Relaxed structures: R-3m Sb2Te2Se(0001) on Cmcm KCuO2(010)

6 cells of Sb2Te2Se(0001) on 4 of KCuO2(010), with [1-210] along [100]; the film is strained by +2.4% and −0.9% in the plane and −0.5% along its normal. The learned potential PET-MAD placed the film on the substrate, for up to three pairs of terminations. DFT then relaxed up to 6 Å on each side of the interface, with the rest of the substrate held and the rest of the film rigid, and the same atoms of each slab alone.

The interface (32 Cu, 32 K, 64 O, 36 Sb, 18 Se and 36 Te atoms), relaxed in r2SCAN+rVV10:
218
Lattice="4.301 0 0 0 21.6253 0 0 0 67.2" pbc="T T F"
K 2.156 1.352 7.614
K 2.156 6.758 7.614
K 2.156 12.165 7.614
K 2.156 17.571 7.614
O 0.006 0.027 8.528
O 0.005 2.677 8.53
O 0.006 5.434 8.528
O 0.005 8.083 8.53
O 0.006 10.84 8.528
O 0.005 13.489 8.53
O 0.006 16.246 8.528
O 0.005 18.896 8.53
Cu 0.003 4.055 9.71
Cu 0.003 9.462 9.71
Cu 0.003 14.868 9.71
Cu 0.003 20.274 9.71
Cu 0.003 1.351 9.781
Cu 0.003 6.758 9.781
Cu 0.003 12.164 9.781
Cu 0.003 17.57 9.781
O 4.3 2.732 10.961
O 0.001 5.377 10.962
O 4.3 8.139 10.961
O 0.001 10.783 10.962
O 4.3 13.545 10.961
O 0.001 16.189 10.962
O 4.3 18.951 10.961
O 0.001 21.596 10.962
K 2.156 4.053 12.047
K 2.156 9.459 12.047
K 2.156 14.865 12.047
K 2.156 20.272 12.047
K 0 1.352 13.213
K 0 6.758 13.213
K 0 12.164 13.213
K 0 17.57 13.213
O 2.151 0.025 14.303
O 2.151 2.678 14.303
O 2.151 5.432 14.303
O 2.151 8.084 14.303
O 2.151 10.838 14.303
O 2.151 13.49 14.303
O 2.151 16.244 14.303
O 2.151 18.897 14.303
Cu 2.151 4.055 15.496
Cu 2.151 9.461 15.496
Cu 2.151 14.867 15.496
Cu 2.151 20.274 15.496
Cu 2.151 1.352 15.556
Cu 2.151 6.758 15.556
Cu 2.151 12.164 15.556
Cu 2.151 17.57 15.556
O 2.151 2.729 16.75
O 2.151 5.381 16.75
O 2.151 8.135 16.75
O 2.151 10.787 16.75
O 2.151 13.541 16.75
O 2.151 16.193 16.75
O 2.151 18.948 16.75
O 2.151 21.6 16.75
K 0 4.055 17.84
K 0 9.461 17.84
K 0 14.867 17.84
K 0 20.274 17.84
K 2.151 1.352 19.008
K 2.151 6.758 19.008
K 2.151 12.164 19.008
K 2.151 17.57 19.008
O 0 0.025 20.098
O 0 2.678 20.098
O 0 5.432 20.098
O 0 8.084 20.098
O 0 10.838 20.098
O 0 13.49 20.098
O 0 16.244 20.098
O 0 18.897 20.098
Cu 0 4.055 21.292
Cu 0 9.461 21.292
Cu 0 14.867 21.292
Cu 0 20.274 21.292
Cu 0 1.352 21.351
Cu 0 6.758 21.351
Cu 0 12.164 21.351
Cu 0 17.57 21.351
O 0 2.729 22.545
O 0 5.381 22.545
O 0 8.135 22.545
O 0 10.787 22.545
O 0 13.541 22.545
O 0 16.193 22.545
O 0 18.948 22.545
O 0 21.6 22.545
K 2.151 4.055 23.635
K 2.151 9.461 23.635
K 2.151 14.867 23.635
K 2.151 20.274 23.635
K 4.276 1.352 24.796
K 0.045 6.756 24.797
K 0.036 12.166 24.798
K 4.261 17.568 24.795
O 2.097 0.032 25.882
O 2.149 2.675 25.888
O 2.175 5.435 25.891
O 2.217 8.077 25.887
O 2.212 10.844 25.887
O 2.161 13.485 25.891
O 2.129 16.245 25.888
O 2.085 18.889 25.881
Cu 2.116 1.352 27.137
Cu 2.18 4.054 27.07
Cu 2.23 6.756 27.141
Cu 2.282 9.46 27.062
Cu 2.219 12.164 27.142
Cu 2.157 14.867 27.07
Cu 2.099 17.569 27.136
Cu 2.055 20.273 27.056
O 2.174 2.731 28.317
O 2.214 5.375 28.319
O 2.33 8.139 28.311
O 2.326 10.781 28.311
O 2.19 13.546 28.319
O 2.146 16.191 28.316
O 2.031 18.952 28.306
O 2.039 21.593 28.306
K 4.169 20.268 29.233
K 0.041 4.05 29.289
K 0.187 9.456 29.253
K 0.012 14.88 29.288
Te 3.153 2.335 32.393
Te 1.012 5.977 32.385
Te 1.019 13.148 32.399
Te 3.159 16.788 32.381
Te 3.11 9.568 32.468
Te 1.062 20.382 32.485
Sb 0.992 3.555 34.098
Sb 3.17 7.132 34.133
Sb 3.179 14.369 34.099
Sb 1.001 17.94 34.136
Sb 0.962 10.764 34.179
Sb 3.21 21.582 34.185
Se 1.027 1.119 35.899
Se 3.166 4.698 35.886
Se 0.999 8.31 35.883
Se 3.145 11.928 35.895
Se 1.007 15.51 35.889
Se 3.173 19.121 35.884
Sb 3.162 2.276 37.672
Sb 1.012 5.88 37.672
Sb 3.162 9.484 37.672
Sb 1.012 13.088 37.672
Sb 3.162 16.693 37.672
Sb 1.012 20.297 37.672
Te 1.011 3.458 39.396
Te 3.162 7.062 39.396
Te 1.011 10.667 39.396
Te 3.162 14.271 39.396
Te 1.011 17.875 39.396
Te 3.162 21.479 39.396
Te 1.015 1.112 42.502
Te 3.166 4.716 42.502
Te 1.015 8.32 42.502
Te 3.166 11.925 42.502
Te 1.015 15.529 42.502
Te 3.166 19.133 42.502
Sb 3.165 2.292 44.223
Sb 1.014 5.896 44.223
Sb 3.165 9.5 44.223
Sb 1.014 13.104 44.223
Sb 3.165 16.708 44.223
Sb 1.014 20.313 44.223
Se 1.015 3.486 45.993
Se 3.165 7.091 45.993
Se 1.015 10.695 45.993
Se 3.165 14.299 45.993
Se 1.015 17.903 45.993
Se 3.165 21.507 45.993
Sb 1.012 1.074 47.764
Sb 3.162 4.679 47.764
Sb 1.012 8.283 47.764
Sb 3.162 11.887 47.764
Sb 1.012 15.491 47.764
Sb 3.162 19.095 47.764
Te 3.162 2.257 49.488
Te 1.011 5.861 49.488
Te 3.162 9.465 49.488
Te 1.011 13.069 49.488
Te 3.162 16.674 49.488
Te 1.011 20.278 49.488
Te 1.015 3.515 52.594
Te 3.166 7.119 52.594
Te 1.015 10.723 52.594
Te 3.166 14.328 52.594
Te 1.015 17.932 52.594
Te 3.166 21.536 52.594
Sb 1.014 1.09 54.315
Sb 3.165 4.694 54.315
Sb 1.014 8.299 54.315
Sb 3.165 11.903 54.315
Sb 1.014 15.507 54.315
Sb 3.165 19.111 54.315
Se 3.172 2.264 56.093
Se 1.022 5.868 56.093
Se 3.172 9.472 56.093
Se 1.022 13.076 56.093
Se 3.172 16.68 56.093
Se 1.022 20.285 56.093
Sb 1.014 3.442 57.88
Sb 3.164 7.046 57.88
Sb 1.014 10.65 57.88
Sb 3.164 14.255 57.88
Sb 1.014 17.859 57.88
Sb 3.164 21.463 57.88
Te 1.015 1.01 59.591
Te 3.166 4.614 59.591
Te 1.015 8.218 59.591
Te 3.166 11.823 59.591
Te 1.015 15.427 59.591
Te 3.166 19.031 59.591

The strained slab of R-3m Sb2Te2Se(0001) alone (36 Sb, 18 Se and 36 Te atoms), relaxed in r2SCAN+rVV10:
90
Lattice="4.301 0 0 0 21.6253 0 0 0 40.32" pbc="T T F"
Te 3.156 2.353 6.575
Te 1.006 5.958 6.574
Te 3.156 9.562 6.575
Te 1.006 13.166 6.575
Te 3.156 16.77 6.574
Te 1.006 20.374 6.574
Sb 1.006 3.541 8.29
Sb 3.156 7.144 8.29
Sb 1.006 10.748 8.29
Sb 3.156 14.353 8.29
Sb 1.006 17.957 8.29
Sb 3.156 21.561 8.29
Se 1.005 1.097 10.06
Se 3.156 4.701 10.06
Se 1.005 8.306 10.06
Se 3.156 11.91 10.06
Se 1.005 15.514 10.06
Se 3.155 19.118 10.06
Sb 3.155 2.266 11.835
Sb 1.005 5.87 11.835
Sb 3.155 9.475 11.835
Sb 1.005 13.079 11.835
Sb 3.155 16.683 11.835
Sb 1.005 20.287 11.835
Te 1.004 3.449 13.559
Te 3.155 7.053 13.559
Te 1.004 10.657 13.559
Te 3.155 14.261 13.559
Te 1.004 17.865 13.559
Te 3.155 21.47 13.559
Te 1.008 1.102 16.665
Te 3.159 4.707 16.665
Te 1.008 8.311 16.665
Te 3.159 11.915 16.665
Te 1.008 15.519 16.665
Te 3.159 19.123 16.665
Sb 3.158 2.282 18.385
Sb 1.008 5.886 18.385
Sb 3.158 9.49 18.385
Sb 1.008 13.095 18.385
Sb 3.158 16.699 18.385
Sb 1.008 20.303 18.385
Se 1.008 3.477 20.156
Se 3.158 7.081 20.156
Se 1.008 10.685 20.156
Se 3.158 14.289 20.156
Se 1.008 17.893 20.156
Se 3.158 21.498 20.156
Sb 1.005 1.065 21.927
Sb 3.155 4.669 21.927
Sb 1.005 8.273 21.927
Sb 3.155 11.877 21.927
Sb 1.005 15.482 21.927
Sb 3.155 19.086 21.927
Te 3.155 2.247 23.651
Te 1.004 5.851 23.651
Te 3.155 9.456 23.651
Te 1.004 13.06 23.651
Te 3.155 16.664 23.651
Te 1.004 20.268 23.651
Te 1.008 3.505 26.757
Te 3.159 7.109 26.757
Te 1.008 10.714 26.757
Te 3.159 14.318 26.757
Te 1.008 17.922 26.757
Te 3.159 21.526 26.757
Sb 1.008 1.08 28.477
Sb 3.158 4.685 28.477
Sb 1.008 8.289 28.477
Sb 3.158 11.893 28.477
Sb 1.008 15.497 28.477
Sb 3.158 19.102 28.477
Se 3.165 2.254 30.256
Se 1.015 5.858 30.256
Se 3.165 9.462 30.256
Se 1.015 13.066 30.256
Se 3.165 16.671 30.256
Se 1.015 20.275 30.256
Sb 1.007 3.432 32.043
Sb 3.158 7.037 32.043
Sb 1.007 10.641 32.043
Sb 3.158 14.245 32.043
Sb 1.007 17.849 32.043
Sb 3.158 21.453 32.043
Te 1.008 1 33.754
Te 3.159 4.604 33.754
Te 1.008 8.209 33.754
Te 3.159 11.813 33.754
Te 1.008 15.417 33.754
Te 3.159 19.021 33.754
